Relaxed surfaces of Rb4Ag2H3I4F5 (P1)

Miller indices refer to the conventional cell with roughly a = 9.2 Å, b = 9.3 Å, c = 11.4 Å, alpha = 96.6°, beta = 112.1°, gamma = 90.4°. A slab's termination, or an adsorbate's site, needn't be the most stable one. Unless it was free, the lattice is the bulk crystal's, which may come from another functional.

A (11-1) slab (8 Ag, 20 F, 12 H, 16 I and 16 Rb atoms), relaxed in r2SCAN+rVV10 with the first 25 atoms held:
72
Lattice="11.6831 0 0 5.022 12.1939 0 0 0 28.3217" pbc="T T F"
Rb 10.324 11.324 11.937
H 5.814 3.562 12.185
Ag 13.501 8.306 12.437
F 7.775 8.365 12.469
Ag 10.782 2.138 12.814
Rb 3.197 2.348 13.298
H 8.401 9.184 13.309
F 5.828 3.478 13.519
Rb 5.411 8.302 13.745
H 6.139 4.725 13.813
I 2.689 5.92 13.775
I 5.514 12.051 13.784
F 8.902 9.861 13.869
F 6.432 5.673 14.012
F 4.882 0.496 14.31
I 12.983 10.217 14.484
I 10.183 4.14 14.724
Rb 7.394 1.62 14.933
Rb 10.316 7.772 15.081
H 5.105 0.188 15.412
F 7.595 8.064 15.596
Ag 15.345 11.157 15.736
Ag 12.757 4.677 15.845
Rb 7.83 10.878 16.351
F 10.377 12.122 16.459
I 8.96 4.94 7.946
Rb 9.055 8.472 8.316
I 11.405 11.147 8.254
Rb 6.483 2.469 8.727
F 6.48 8.729 8.904
F 3.89 2.672 9.331
H 6.245 7.828 9.489
Ag 10.901 5.093 9.84
H 3.721 1.876 10.047
Rb 6.378 11.574 10.046
Rb 3.695 5.422 10.131
F 6.053 6.835 10.125
Ag 13.409 11.059 10.123
I 15.307 9.175 10.524
I 12.438 3.034 10.674
F 8.349 9.8 10.732
F 3.574 0.984 10.853
F 5.767 3.791 11.205
I 11.074 7.511 11.228
H 8.065 9.12 11.434
I 8.413 1.324 11.483
Rb 7.943 5.637 11.625
H 7.591 7.393 16.447
Rb 5.3 5.263 16.551
I 2.69 2.617 16.894
F 6.791 3.086 17.203
I 4.374 8.835 17.284
F 7.601 6.626 17.38
F 9.773 9.215 17.435
I 9.774 0.972 17.614
H 6.67 2.32 17.934
I 12.117 6.509 17.985
Ag 0.76 1.075 18.096
Rb 12.076 10.814 18.136
Rb 9.051 4.477 18.299
H 9.665 9.063 18.468
Ag 3.037 6.755 18.721
F 6.615 1.489 18.837
H 7.464 2.229 19.745
Rb 6.98 8.025 19.708
F 9.527 8.996 19.706
I 6.625 11.534 20.025
Rb 4.32 1.56 20.225
I 4.755 5.247 20.184
H 9.94 10.231 20.152
F 7.982 2.852 20.285
F 10.348 11.122 20.335

A (11-1) slab (8 Ag, 20 F, 12 H, 16 I and 16 Rb atoms), relaxed in r2SCAN+rVV10 with the first 30 atoms held:
72
Lattice="11.6831 0 0 5.022 12.1939 0 0 0 28.4353" pbc="T T F"
Rb 3.197 2.348 12.011
H 8.401 9.184 12.023
F 5.828 3.478 12.232
H 6.139 4.725 12.527
I 2.689 5.92 12.489
Rb 5.411 8.302 12.458
I 5.514 12.051 12.498
F 8.902 9.861 12.583
F 6.432 5.673 12.726
F 4.882 0.496 13.023
I 12.983 10.217 13.197
I 10.183 4.14 13.437
Rb 7.394 1.62 13.647
Rb 10.316 7.772 13.795
H 5.105 0.188 14.126
F 7.595 8.064 14.31
Ag 15.345 11.157 14.45
Ag 12.757 4.677 14.559
H 7.554 7.321 15.107
Rb 7.83 10.878 15.064
F 10.377 12.122 15.173
Rb 5.111 5.302 15.277
I 2.569 2.518 15.622
F 6.788 3.188 15.85
I 4.589 8.904 15.929
F 7.541 6.502 15.978
F 9.706 9.184 16.269
I 9.878 0.958 16.386
I 12.353 6.695 16.548
H 6.699 2.454 16.563
F 3.669 2.56 7.981
H 3.697 1.907 8.745
Rb 6.482 11.989 8.707
Rb 3.673 5.328 8.829
I 15.355 9.551 9.163
I 12.227 3.248 9.287
F 8.096 9.912 9.395
F 3.598 0.989 9.735
F 5.596 3.673 9.89
I 8.201 1.52 10.142
I 11.062 7.576 10.113
H 7.939 9.222 10.11
Rb 7.648 5.792 10.195
F 5.287 6.735 10.231
Rb 10.33 11.329 10.602
H 5.718 3.551 10.863
Ag 13.618 8.39 10.979
Ag 14.625 11.486 11.027
F 7.804 8.41 11.171
Ag 10.689 2.081 11.345
Ag 11.826 5.125 11.297
Rb 12.115 10.827 16.839
Rb 9.092 4.461 16.93
H 9.734 9.027 17.269
F 6.639 1.593 17.527
Ag 12.369 1.698 17.511
Ag 3.093 7.457 17.929
Rb 7.082 7.944 18.333
H 7.525 2.063 18.435
F 9.737 8.94 18.596
Rb 4.255 1.71 18.825
I 6.628 11.536 18.825
I 4.669 5.349 18.894
H 10.007 10.3 18.927
F 10.326 11.226 19.031
F 8.17 2.447 19.099
I 11.876 3.59 19.652
H 9.862 4.726 19.748
F 9.211 5.437 19.661
I 14.044 9.447 19.821
Rb 10.039 0.572 20.029
Rb 11.431 7.226 19.968

A (110) slab (8 Ag, 20 F, 12 H, 16 I and 16 Rb atoms), relaxed in r2SCAN+rVV10 with the first 28 atoms held:
72
Lattice="11.419 0 0 -2.3908 12.969 0 0 0 28.2549" pbc="T T F"
Ag 3.796 7.108 12.027
Ag 4.674 0.417 12.243
Rb -0.956 10.991 12.328
H 9.434 2.813 12.386
Rb 0.41 4.749 12.653
F 9.031 8.347 12.883
I 1.393 8.261 13.03
I 2.249 1.621 13.072
F 9.33 2.019 13.273
F 8.077 11.79 13.488
I 4.779 5.384 14.1
F 9.364 5.386 14.068
H 7.969 11.046 14.187
I 3.777 12.057 14.264
Rb 7.093 2.648 14.743
H 8.915 5.139 14.934
Rb 5.515 8.813 14.987
Ag 1.855 10.145 15.097
Ag 3.12 3.283 15.228
F 7.803 10.209 15.16
Rb 10.815 1.124 15.418
Rb 9.918 7.979 15.425
H 7.371 11.142 16.003
I -0.476 11.418 16.029
F 8.221 4.937 16.059
I 0.776 4.592 16.221
H 7.675 6.13 16.196
F 7.312 7.068 16.308
I 7.62 6.007 7.97
I 5.739 12.34 8.006
F -1.278 12.715 7.988
Rb 7.983 9.664 8.661
H -1.66 12.298 8.782
Rb 9.165 2.781 8.886
F 0.126 3.961 9.211
Rb 2.111 2.06 9.371
Ag 5.655 4.862 9.442
Rb 0.487 8.103 9.515
H -0.206 4.859 9.73
I 3.052 5.615 9.749
Ag 4.21 10.884 9.765
I 1.609 11.688 9.986
F 9.132 11.851 10.002
H 11.178 0.115 10.192
F 10.939 1.099 10.331
F -0.578 5.821 10.336
F 9.565 8.791 10.709
I 6.144 2.534 10.973
I 5.654 9.105 11.324
F 9.543 3.534 11.586
Rb 8.28 6.011 11.556
Rb 6.354 12.862 11.686
H 9.275 8.558 11.849
F 7.136 11.96 16.552
F 8.503 1.796 16.898
I 4.606 2.188 17.332
I 2.823 8.703 17.396
Ag 2.286 0.806 17.575
F 5.956 9.796 17.561
Ag 0.838 6.91 17.78
Rb 4.555 12.096 17.836
H 8.087 1.717 17.876
Rb 5.399 5.902 18.17
H 6.028 8.935 18.459
Rb 9.582 3.94 18.572
Rb 8.356 10.459 18.704
F 7.613 1.657 18.996
I 0.142 1.002 19.22
I 10 7.365 19.2
F 6.202 8.256 19.238
H 7.069 2.912 19.281
F 6.891 3.879 19.405

A (011) slab (8 Ag, 20 F, 12 H, 16 I and 16 Rb atoms), relaxed in r2SCAN+rVV10 with the first 35 atoms held:
72
Lattice="9.2381 0 0 4.2205 14.9842 0 0 0 27.3589" pbc="T T F"
F 3.904 7.449 11.414
H 6.989 7.792 11.521
I 5.176 1.922 11.56
I 9.679 1.942 11.744
F 9.798 6.548 11.658
Rb 4.883 10.155 11.754
Rb 2.931 4.765 11.912
H 3.086 7.768 11.916
Rb 9.323 10.128 11.932
H 10.38 7.228 12.119
Rb 7.522 4.852 12.313
F 7.101 8.579 12.413
I 7.045 13.003 12.479
F 11.255 8.113 12.607
I 11.642 12.896 12.574
Ag 2.858 0.843 12.737
Ag 7.365 0.718 12.864
F 4.743 9.872 14.495
F 9.643 10.06 14.613
I 5.081 5.634 14.914
I 9.646 5.478 15.138
Rb 7.384 8.555 15.156
H 4.763 10.589 15.231
H 10.315 10.702 15.318
Rb 4.767 14.001 15.287
I 2.942 1.723 15.446
Rb 2.56 8.395 15.351
Rb 9.103 13.333 15.477
I 7.25 1.58 15.599
F 10.989 11.276 15.983
F 7.25 11.203 16.085
H 6.253 11.365 16.149
Ag 2.841 4.465 16.192
F 4.928 11.468 16.166
Ag 7.259 4.4 16.293
F 4.949 3.132 8.034
F 9.899 3.329 8.185
I 9.425 13.921 8.463
Rb 7.571 1.833 8.586
I 4.674 13.79 8.606
Rb 2.736 1.571 8.686
H 4.941 3.834 8.738
H 1.237 4.056 8.772
Rb 4.78 7.32 8.806
I 7.17 9.941 8.881
Rb 9.147 6.758 8.975
I 11.509 9.756 9.145
F 1.886 4.828 9.394
F 7.399 4.528 9.53
Ag 7.118 12.685 9.457
H 6.387 4.69 9.631
Ag 11.586 12.547 9.624
F 5.106 4.804 9.699
F 6.887 7.012 10.768
F 6.848 13.602 17.426
Ag 9.562 5.679 18.023
F 10.387 14.12 18.05
F 12.723 14.095 17.996
H 11.711 14.168 17.978
H 6.894 14.43 18.217
Rb 0.52 1.67 18.259
Rb 12.267 11.274 18.274
Rb 4.989 1.621 18.407
I 5.241 8.454 18.354
I 9.727 8.512 18.481
Ag 2.905 7.079 18.611
Rb 7.427 11.365 18.859
H 10.073 13.157 18.892
F 2.717 0.242 19.015
I 2.766 4.382 19.13
I 7.352 4.363 19.14
F 9.895 12.354 19.481

A (-111) slab (8 Ag, 20 F, 12 H, 16 I and 16 Rb atoms), relaxed in r2SCAN+rVV10 with the first 29 atoms held:
72
Lattice="11.6831 0 0 -2.8052 12.7876 0 0 0 28.404" pbc="T T F"
I 4.268 11.708 11.989
H 0.835 6.613 12.122
Rb 4.589 1.713 12.366
Rb 3.597 7.966 12.436
Ag 7.976 3.875 12.663
Ag 6.782 10.651 12.695
F 0.876 7.483 12.779
Rb -1.307 9.35 12.826
F 1.056 10.624 12.757
Rb 0.392 3.415 12.922
H 1.088 11.686 13.495
I 8.642 12.629 13.463
H 1.682 9.873 13.658
I 9.553 5.959 13.782
H 3.009 4.647 14.015
F 3.023 3.311 14.069
F 2.987 5.65 14.096
F 1.178 12.471 14.152
F 2.183 9.386 14.389
I 6.264 8.811 14.806
I 7.377 2.181 14.851
H 3.334 3.147 15.34
Ag 9.951 1.121 15.501
Rb 3.605 11.458 15.646
Rb 1.112 7.022 15.656
Rb 5.404 5.279 15.796
Ag 8.627 7.662 15.87
Rb 2.306 0.471 16.196
F 3.626 3.047 16.303
H -1.15 10.081 8.15
F -1.002 8.735 8.25
F -1.136 11.08 8.245
I 5.159 1.666 8.728
I 3.292 7.894 8.74
H -0.574 8.797 9.368
Rb 2.714 4.44 9.617
Rb 1.402 11.014 9.763
Rb -2.711 12.723 9.765
Ag 5.727 7.505 9.855
Rb 10.117 6.405 10.081
Ag 7.321 1.149 10.31
I 7.728 9.293 10.342
I 9.519 2.805 10.434
F -0.229 8.839 10.385
H 2.266 1.084 11.005
F 1.896 2.216 10.956
F 2.579 0.046 11.058
F 0.83 5.66 11.367
I 5.751 5.176 11.513
F 3.694 7.354 16.504
I -1.24 9.698 16.54
I -0.107 3.174 16.618
H 3.485 8.319 16.932
F 3.318 9.401 17.445
F 1.759 12.331 17.423
I 6.484 12.165 17.729
H 4.914 0.572 17.963
I 8.151 6.046 18.132
Ag -0.907 5.417 18.154
Ag 9.073 11.452 18.243
F 5.223 1.49 18.425
Rb 5.749 8.68 18.449
F 4.849 5.492 18.646
Rb 7.719 2.482 18.704
Rb 3.147 3.308 19.117
Rb 1.359 10.214 19.118
H 5.515 4.675 19.449
I 1.207 6.526 19.353
H 4.528 6.467 19.629
I 1.727 0.024 20.003
F 5.883 3.947 20.048
F 4.465 7.202 20.279

A (10-1) slab (8 Ag, 20 F, 12 H, 16 I and 16 Rb atoms), relaxed in r2SCAN+rVV10 with the first 33 atoms held:
72
Lattice="9.3439 0 0 -1.3859 11.6006 0 0 0 32.6427" pbc="T T F"
I 0.986 10.65 12.848
I 5.593 11.08 12.797
F 2.268 2.807 12.851
F 6.149 3.63 13.422
H 7.175 3.662 13.437
Ag 3.485 9.322 13.503
Ag 7.798 9.471 13.509
F 8.457 3.783 13.573
Rb 0.307 1.545 14.458
Rb 4.43 1.735 14.454
H 8.362 4.402 14.746
Rb 1.017 6.569 15.068
Rb 5.653 6.015 15.214
F 1.48 3.884 15.643
F 8.194 4.887 15.618
H 2.565 3.973 15.714
F 3.751 4.101 15.787
I 3.428 8.909 16.334
I 7.871 8.958 16.309
I 6.955 1.326 17.057
I 2.332 0.959 17.398
F 1.753 6.043 17.837
F 6.33 5.673 17.877
Ag 3.425 11.268 17.913
Ag 7.764 11.324 17.865
Rb -0.069 3.936 18.121
Rb 4.502 3.758 18.41
H 2.557 6.161 18.432
H 7.276 6.011 18.468
F 8.147 6.366 19.053
Rb 5.644 8.121 19.102
F 3.523 6.29 19.346
Rb 0.641 8.344 19.367
I 8.203 4.908 8.15
I 5.68 8.849 8.899
I 1.099 8.897 8.883
F 2.307 1.423 9.319
Ag 8.094 7.359 9.405
Rb 4.847 0.164 9.728
Rb -1.303 11.446 9.817
H 2.747 2.032 9.966
Ag 3.37 8.202 10.242
F 6.8 1.913 10.393
Rb 5.7 4.422 10.578
H 7.799 1.948 10.927
F 3.465 2.761 10.868
Rb 0.691 4.354 11.088
F 8.841 1.956 11.408
H 2.815 2.751 11.993
I 7.836 6.956 12.342
I 3.387 6.614 12.494
H 2.735 6.371 20.352
I 3.168 10.658 20.672
Ag 8.874 1.656 20.847
I 7.533 10.548 20.774
F 2.056 6.474 21.114
I 6.711 3.319 21.21
I 1.968 2.943 21.321
F 5.875 7.222 21.758
Ag 4.523 1.578 21.916
Rb -0.516 6.12 22.077
H 6.369 7.408 22.65
F 0.891 8.303 22.899
Rb 4.011 5.529 23.013
H 1.964 8.139 23.239
Rb 0.564 10.93 23.46
F 3.032 8.002 23.633
F 6.974 7.523 23.748
Rb 4.959 9.942 23.67
H 7.476 8.724 24.211
F 7.673 9.645 24.522
I 4.619 1.452 24.701

A (01-1) slab (8 Ag, 20 F, 12 H, 16 I and 16 Rb atoms), relaxed in r2SCAN+rVV10 with the first 30 atoms held:
72
Lattice="9.2381 0 0 -4.8812 13.1938 0 0 0 30.6302" pbc="T T F"
I 4.798 4.151 12.426
I 0.295 4.332 12.382
I 2.369 0.281 12.547
I 7.299 0.451 12.671
Rb 4.51 10.649 13.137
Rb 0.07 10.828 13.141
F -0.07 8.073 13.203
F 4.83 7.981 13.405
H -0.05 7.433 14.006
H 5.502 7.361 14.129
F 2.437 6.663 14.722
F 6.176 6.773 14.782
H 1.44 6.619 14.891
F 0.115 6.615 14.995
Rb 7.288 4.337 15.247
Rb 2.64 3.951 15.383
Ag -2.503 13.139 15.432
Ag 7.198 0.054 15.484
I -2.409 10.357 15.964
I 2.232 10.465 16.058
I 4.764 1.226 16.358
I 0.199 1.467 16.485
Rb 4.29 7.531 16.76
F 4.917 4.812 16.985
F 2.014 5.801 17.368
Rb -0.046 7.804 17.399
H 5.499 4.439 17.717
F -0.977 5.167 17.848
H 7.442 4.709 18.227
H 2.108 5.104 18.202
Rb 2.502 9.316 8.339
I 2.48 2.339 8.48
I 7.171 2.438 8.502
I 0.019 6.732 8.927
Ag 6.967 5.091 9.043
I 4.571 6.512 8.964
Ag 2.166 4.971 9.216
F 4.879 10.41 9.219
F 2.109 11.589 9.709
Rb -4.784 13.121 9.758
Rb 4.886 0.12 9.983
H 5.505 10.078 9.952
F -0.827 10.673 10.429
H -1.737 10.297 10.623
H 2.209 10.833 10.58
F -2.939 9.778 10.95
Ag 2.493 2.893 11.278
Ag 7.2 3.049 11.3
F 2.33 10.011 11.338
Rb -2.295 7.189 11.875
Rb 2.533 7.299 12.086
F 6.378 4.062 18.64
Ag -2.534 10.353 18.905
Ag 2.142 10.436 18.974
F 2.189 4.297 19.077
Rb 6.883 1.395 19.34
Rb 2.354 1.497 19.705
I 4.459 11.836 19.7
I -2.652 7.692 19.784
I -0.228 11.692 19.81
I 2.194 7.973 20.339
Rb 4.382 5.041 20.491
Rb -0.024 5.113 20.497
F 4.651 2.448 20.736
F -0.249 2.445 20.861
H 5.315 1.78 21.518
H -0.287 1.732 21.714
F 6.022 1.207 22.068
F 2.172 0.831 22.417
H 1.212 0.819 22.561
F -0.236 0.947 22.58
Rb 2.279 12.096 22.561

A (10-2) slab (8 Ag, 20 F, 12 H, 16 I and 16 Rb atoms), relaxed in r2SCAN+rVV10 with the first 29 atoms held:
72
Lattice="9.3439 0 0 -1.4534 17.6401 0 0 0 26.8158" pbc="T T F"
F 0.882 14.151 11.918
I 7.939 3.565 12.048
F 4.763 15.146 12.031
H 5.79 15.182 12.029
Rb 1.085 0.874 12.088
I 3.496 3.534 12.094
F 7.071 15.352 12.091
Ag 7.831 6.387 12.298
Ag 3.493 6.36 12.367
Rb 5.72 0.455 12.479
H 6.976 16.453 12.831
I 5.593 11.195 13.447
F 6.808 17.293 13.369
I 0.986 10.84 13.696
Rb 3.044 13.966 13.838
Rb -1.079 13.801 13.931
F 0.094 16.422 13.866
H 1.179 16.534 13.887
F 2.365 16.681 13.89
F 1.82 1.723 14.776
Ag 7.798 10.115 14.836
Rb 5.711 4.152 14.905
Ag 3.485 9.981 14.901
F 6.397 1.416 14.986
Rb 0.708 4.474 15.032
I 7.76 7.301 14.959
I 3.416 7.13 15.091
H 2.624 2.108 15.243
H 7.344 1.994 15.347
I 5.639 3.666 7.96
I 1.062 3.375 8.173
H 0.908 8.741 8.348
F 2.038 8.696 8.341
F -0.245 8.744 8.388
Rb 3.153 6.219 8.566
Rb 8.185 6.204 8.569
Ag 3.507 2.411 9.341
Ag 7.893 2.617 9.278
Rb 4.406 14.48 9.337
F 5.174 11.512 9.399
F 0.652 12.102 9.436
I 6.41 17.48 9.454
H 5.951 12.223 9.672
Rb -0.656 14.827 9.672
I 2.009 17.251 9.696
H 1.436 12.473 9.917
F 6.788 13.006 9.949
Rb 7.935 10.361 10.254
Rb 3.082 10.175 10.434
F 2.452 13.004 10.66
I 5.636 7.528 10.904
I 0.997 7.291 11.373
H 1.591 13.653 11.381
F 8.215 2.544 15.724
Rb 9.295 0.04 15.85
F 3.595 2.597 15.973
Rb 4.52 0.092 16.307
I 5.468 14.866 16.659
H 3.027 3.628 16.801
I 0.855 14.822 17.148
F 2.55 4.343 17.256
Ag 3.177 13.304 17.344
Rb 0.909 8.184 17.378
Ag 7.754 13.443 17.371
F 6.413 4.858 17.483
H 7.428 4.889 17.515
F 8.73 5.134 17.614
I 3.507 10.656 17.718
I 7.811 10.77 17.655
Rb 5.784 7.584 17.93
H 8.534 6.121 18.362
F 8.319 7.002 18.889

A (02-3) slab (16 Ag, 40 F, 24 H, 32 I and 32 Rb atoms), relaxed in r2SCAN+rVV10 with the first 68 atoms held:
144
Lattice="9.2381 0 0 -0.456 32.8995 0 0 0 26.7862" pbc="T T F"
Ag 2.484 2.356 10.97
Ag 7.215 2.47 11.107
I 6.897 15.784 11.189
Rb 4.358 12.852 11.327
I 2.3 15.868 11.306
Ag 6.803 18.614 11.3
Ag 2.385 18.709 11.375
F 2.082 11.029 11.528
Rb -0.303 29.56 11.482
Rb 4.495 29.734 11.527
I 1.913 32.446 11.547
H 5.567 9.624 11.56
H 4.376 26.231 11.603
H 0.689 26.133 11.706
I 6.843 32.584 11.705
F 8.329 10.302 11.852
Rb 0.023 12.973 12.011
H 7.511 9.771 12.118
Rb 2.475 22.935 12.112
F 6.862 25.319 12.126
H 2.176 10.161 12.182
Rb 7.066 22.528 12.158
F 1.363 25.413 12.209
I 4.798 3.344 12.303
I 0.295 3.53 12.301
H 5.866 25.238 12.281
Rb 6.985 6.289 12.39
F 6.442 9.048 12.39
F 4.54 25.211 12.382
I -0.049 19.653 12.491
Rb 2.571 6.467 12.568
I 4.625 19.859 12.669
F 2.288 9.193 12.874
F -0.07 6.989 13.947
F 0.104 23.005 13.912
Ag 6.84 15.209 13.951
F 4.83 6.853 14.122
Ag 2.334 15.322 14.088
I 2.016 28.637 14.17
Rb 8.715 25.705 14.308
I 6.657 28.721 14.287
Ag 1.922 31.467 14.281
Ag 6.741 31.561 14.356
Rb 4.51 9.513 14.463
Rb 0.07 9.687 14.508
I 6.726 12.4 14.528
H 0.686 22.476 14.541
F 6.439 23.882 14.509
H -0.05 6.185 14.584
H 5.502 6.086 14.687
I 2.418 12.537 14.686
F 3.448 23.155 14.833
Rb 4.379 25.825 14.992
Rb 2.64 2.481 15.139
Rb 7.288 2.888 15.093
F 2.437 5.272 15.107
H 2.63 22.623 15.099
F 6.176 5.366 15.191
H 6.533 23.014 15.163
H 1.44 5.191 15.262
I -0.083 16.197 15.284
I 4.652 16.383 15.282
F 0.115 5.164 15.363
Rb 2.104 19.142 15.371
F 1.56 21.901 15.371
Rb 6.928 19.319 15.549
I 4.308 32.505 15.472
I -0.257 32.712 15.65
F 7.398 14.608 7.898
I 2.51 2.486 8.116
I 7.255 2.645 8.228
F 4.841 11.24 8.228
Rb 4.823 15.903 8.338
H 4.526 12.305 8.375
I 6.811 19.125 8.429
F 0.397 11.223 8.471
H 7.689 13.833 8.475
I 2.536 19.091 8.479
F 6.636 31.082 8.468
F 4.168 13.371 8.646
F 0.21 29.924 8.597
Rb 0.009 16.552 8.679
Ag 2.347 21.772 8.72
Ag 6.912 21.803 8.668
F 3.777 30.267 8.72
Rb -0.358 32.625 8.661
H 9.056 11.994 8.781
Rb 4.544 32.855 8.924
I 4.642 23.397 9.026
H 1.023 29.489 8.974
Ag 7.13 5.213 9.073
Rb 7.122 10.015 9.06
I 0.015 23.277 9.075
H 3.038 29.69 9.053
H 6.65 30.232 9.1
Rb 2.679 9.8 9.172
Ag 2.376 4.963 9.254
F 8.169 12.85 9.262
I 4.727 6.626 9.362
I 0.204 6.78 9.436
Rb 2.179 26.253 9.485
F 2.076 28.91 9.589
Rb 6.936 26.649 9.683
F 6.667 29.265 9.891
F 4.977 10.13 10.919
F 4.374 26.985 10.902
F 0.021 26.849 11.056
F 6.639 22.035 15.84
F 4.907 2.958 16.714
I 6.893 8.561 17.04
F -0.082 19.797 17.007
F 4.169 19.886 17.119
Ag 1.91 28.099 17.06
Rb 4.33 5.692 17.216
I 2.238 8.623 17.169
Ag 6.694 28.14 17.208
H 5.416 2.35 17.344
I 1.785 25.261 17.282
Ag 2.35 11.411 17.419
Rb 8.863 22.421 17.432
Rb 4.434 22.611 17.437
Ag 6.893 11.303 17.506
H 0.538 18.871 17.583
H 4.156 19.011 17.736
I 6.719 25.372 17.721
F 2.111 4.099 17.802
Rb 6.924 15.079 17.817
F 2.272 1.83 17.911
H 2.19 2.947 17.918
F 7.706 3.571 17.943
F 1.182 18.123 17.943
Rb -0.005 5.844 18.015
F 6.566 17.81 18.021
F 6.313 1.697 18.091
H 7.144 2.751 18.097
Rb 2.385 15.677 18.124
H 5.582 17.87 18.223
Rb 6.54 31.953 18.236
I 4.26 29.161 18.281
Rb 2.083 32.12 18.311
F 4.258 17.983 18.399
I -0.265 29.326 18.397
I 0.006 12.555 18.517
I 4.609 12.562 18.652

A (101) slab (8 Ag, 20 F, 12 H, 16 I and 16 Rb atoms), relaxed in r2SCAN+rVV10 with the first 25 atoms held:
72
Lattice="9.3439 0 0 -1.2511 17.1292 0 0 0 27.9632" pbc="T T F"
F 0.949 7.427 11.951
Rb 4.392 9.785 12.839
Ag 2.234 15.512 12.791
F 4.831 7.049 12.878
H 5.857 7.041 12.913
Ag 6.547 15.538 12.937
I 2.177 12.658 13.004
I 6.62 12.694 13.047
F 7.138 6.936 13.061
Rb -0.61 9.575 13.115
F 0.162 4.937 13.611
H 1.246 4.887 13.713
F 2.432 4.844 13.854
H 7.043 5.926 13.92
I -0.265 16.44 13.944
Rb 3.184 2.209 14.09
Rb 7.956 2.53 14.202
I 4.342 16.584 14.352
F 6.875 5.18 14.584
Rb 4.334 5.82 15.597
I 2.098 8.801 15.655
Ag 2.174 11.631 15.651
Ag 6.513 11.69 15.696
F 5.011 3.146 15.844
I 6.441 8.881 15.855
F 0.524 11.326 7.552
H -0.646 11.957 7.867
H 1.417 11.945 8.228
F 7.827 12.268 8.244
I 0.922 6.751 8.341
Rb 2.868 9.646 8.391
Rb 7.899 9.464 8.584
F 2.169 12.327 8.821
F 5.183 10.258 9.678
I 2.302 15.858 9.929
I 6.637 15.87 10.029
Rb 4.509 13.021 10.139
H 5.925 9.677 10.427
F 0.306 10.478 10.486
Rb -0.185 13.389 10.528
Ag 3.522 1.292 10.695
Ag 7.924 1.31 10.811
H 1.157 9.999 10.76
I 1.06 2.598 10.923
F 6.619 9.132 11.05
Rb 8.392 5.559 11.141
F 2.186 9.23 11.086
I 5.697 2.964 11.214
Rb 3.048 5.64 11.334
H 1.492 8.171 11.55
F 0.723 2.899 15.926
Rb -0.321 6.151 16.138
H 6.009 2.728 16.25
H 1.436 2.334 16.356
F 6.945 2.288 16.669
I -0.334 12.61 16.743
F 2.33 1.489 16.884
Rb 1.92 15.42 16.951
I 4.318 12.758 17.051
Rb 6.57 15.592 17.249
H 1.484 0.622 17.405
F -0.425 17.119 17.843
F 3.876 16.771 18.189
Ag 2.734 7.786 18.338
Rb 4.556 2.353 18.485
I 2.107 5.111 18.508
Ag 5.625 7.985 18.493
H 6.072 0.06 18.703
Rb 8.766 2.49 18.673
I 6.609 5.427 18.688
F 7.003 0.505 19.126
I 3.981 9.57 19.932

A (1-10) slab (8 Ag, 20 F, 12 H, 16 I and 16 Rb atoms), relaxed in r2SCAN+rVV10 with the first 24 atoms held:
72
Lattice="11.419 0 0 4.5486 12.276 0 0 0 29.2416" pbc="T T F"
Ag 7.668 2.953 12.411
F 2.682 6.601 12.383
F 4.402 9.194 12.845
Ag 9.874 9.252 12.776
Rb 7.062 12.081 13.396
H 4.568 10.232 13.601
Rb 4.959 5.638 13.664
I 5.325 2.069 13.796
H 3.97 8.429 13.843
F 1.351 2.258 14.127
I 7.542 8.426 14.121
H 2.044 3.395 14.236
F 4.676 10.989 14.287
I 9.328 4.247 14.413
F 2.493 4.279 14.413
I 11.795 10.236 14.615
F 3.677 7.916 14.664
Rb 12.5 6.66 14.828
Rb 9.718 0.594 15.139
H 12.223 2.218 15.326
Ag 5.753 0.082 15.777
Ag 8.345 6.453 15.965
F 11.86 2.182 16.27
Rb 5.023 9.251 16.737
I 13.011 9.942 7.885
I 10.93 3.617 8.183
Rb 13.16 6.285 8.75
H 14.729 8.947 8.863
F 3.87 8.336 9.391
Ag 9.224 4.89 9.824
Ag 11.922 11.628 9.797
Rb 3.98 2.415 10.322
I 6.589 4.947 10.515
I 9.355 11.094 10.625
Rb 6.399 8.771 10.668
F 2.624 4.819 10.947
H 1.367 0.027 10.959
F 5.632 11.282 11.025
F 1.794 1.18 11.077
I 10.653 6.953 11.268
I 9.113 0.815 11.352
Rb 13.488 9.26 11.583
Rb 11.767 3.331 11.742
H 2.638 5.744 11.702
I 7.896 11.675 17.015
F 2.285 5.813 17.057
Rb 3.012 3.25 17.343
I 5.982 5.623 17.345
H 2.559 6.79 17.448
F 14.866 11.394 17.36
I 7.371 1.363 17.702
I 10.403 7.185 17.777
F 14.25 7.892 17.831
Ag 8.414 9.049 17.988
Rb 10.258 3.507 18.095
H 15.06 12.252 18.165
Rb 12.641 10.045 18.253
F 10.671 0.771 18.898
Ag 6.01 3.54 19.085
F 1.209 3.055 19.649
H 2.017 4.15 19.93
F 2.622 4.927 19.979
I 6.692 8.993 20.132
Rb 1.603 0.303 20.398
H 11.538 2.971 20.447
Rb 3.508 7.445 20.434
F 13.941 10.067 20.593
F 10.66 2.897 20.924
Rb 8.78 0.835 21.073
I 5.048 2.202 21.187
H 14.766 10.749 21.156
F 15.412 11.457 21.652

A (001) slab (4 Ag, 10 F, 6 H, 8 I and 8 Rb atoms), relaxed in r2SCAN+rVV10 with the first 12 atoms held:
36
Lattice="9.2381 0 0 -0.0682 9.3436 0 0 0 26.4857" pbc="T T F"
Ag 2.909 3.514 11.303
Ag 7.327 3.539 11.421
Ag 2.858 7.852 11.375
Ag 7.365 7.852 11.553
I 3.011 1.035 12.692
I 7.319 1.04 12.901
I 2.825 5.657 13.169
I 7.422 5.647 13.312
Rb 0.547 8.336 14.474
Rb 0.662 3.116 14.647
Rb 5.102 3.221 14.793
Rb 4.882 7.992 15.078
Rb 2.716 5.712 8.311
Rb 7.47 0.984 8.896
I 5.158 3.519 9.588
I 5.158 7.791 9.72
I 0.475 3.494 9.822
I 0.449 7.875 9.877
F 2.614 0.12 16.077
F 8.546 1.005 16.15
H 2.743 1.155 16.116
H 7.506 1.066 16.154
F 2.866 2.415 16.152
F 6.241 1.053 16.309
F 5.604 4.886 16.855
H 0.688 5.753 16.945
H 6.128 5.889 16.905
F 6.598 6.929 16.938
F 0.736 4.746 16.966
F 0.812 7.087 16.971
F 3.165 6.848 17.143
H 2.201 7.064 17.06
H 6.064 1.115 17.695
Rb 3.308 4.225 17.994
Rb 8.141 8.553 18.23
F 6.082 1.077 18.681
